Relaxed surfaces of YZr4N4 (I4/m)

Miller indices refer to the conventional cell with roughly a = 7.5 Å, c = 4.6 Å. A slab's termination, or an adsorbate's site, needn't be the most stable one. Unless it was free, the lattice is the bulk crystal's, which may come from another functional.

A (310) slab with Cl added as an adsorbate (ClN32Y8Zr32), relaxed in RPBE with the first 36 atoms held:
73
Lattice="9.2167 0 0 2.3042 11.8306 0 0 0 22.6824" pbc="T T F"
Y 4.608 2.322 6.423
Y 9.216 2.322 6.423
N 4.609 4.821 6.486
N 9.217 4.821 6.486
N 4.608 9.445 6.465
N 9.217 9.445 6.465
N 2.303 11.726 6.535
N 6.912 11.726 6.535
Zr 2.304 4.962 6.609
Zr 6.912 4.962 6.609
N 2.304 7.122 6.56
N 6.913 7.122 6.56
Zr 2.304 9.434 6.591
Zr 6.912 9.434 6.591
Zr 4.608 7.17 6.742
Zr 9.217 7.17 6.742
Zr 4.608 11.597 6.729
Zr 9.216 11.597 6.729
Zr 4.608 4.677 8.748
Zr 9.216 4.677 8.748
N 4.608 2.359 8.839
N 9.216 2.359 8.839
N 2.304 4.733 8.777
N 6.912 4.733 8.777
N 2.304 0.056 8.918
Zr 4.609 0.116 8.913
N 6.912 0.056 8.918
Zr 9.217 0.116 8.913
N 4.609 7.031 8.895
N 9.217 7.031 8.895
Zr 2.304 2.391 9.007
Zr 6.913 2.391 9.007
Zr 2.304 6.988 8.979
Zr 6.912 6.988 8.979
Y 4.608 9.454 8.993
Y 9.216 9.454 8.993
N 6.913 2.32 11.249
Y 2.306 4.738 11.191
Y 6.91 4.754 11.18
Zr 4.606 7.215 11.197
Zr 9.219 7.21 11.198
Zr 4.608 11.799 11.177
Zr 9.217 11.794 11.192
Zr 4.604 2.249 11.271
N 2.303 2.3 11.276
Zr 9.22 2.251 11.27
N 2.304 7.163 11.286
N 6.912 7.168 11.283
N 4.609 0.009 11.358
N 9.217 0.011 11.357
Zr 2.292 9.523 11.441
N 4.609 9.465 11.411
Zr 6.925 9.523 11.442
N 9.217 9.45 11.41
Zr 6.908 2.623 13.406
Zr 2.313 7.024 13.435
Zr 6.904 7.029 13.434
Zr 2.308 2.592 13.46
N 4.616 2.469 13.65
N 9.21 2.475 13.646
Zr 4.608 4.761 13.59
Zr 9.217 4.758 13.606
N 4.607 7.08 13.618
N 9.217 7.077 13.607
Zr 4.607 9.244 13.569
Zr 9.219 9.225 13.623
N 2.304 4.745 13.723
N 6.913 4.773 13.714
N 2.319 9.352 13.677
N 6.896 9.358 13.679
Y 4.708 0.025 13.805
Y 9.116 0.027 13.806
Cl 9.221 11.04 15.664
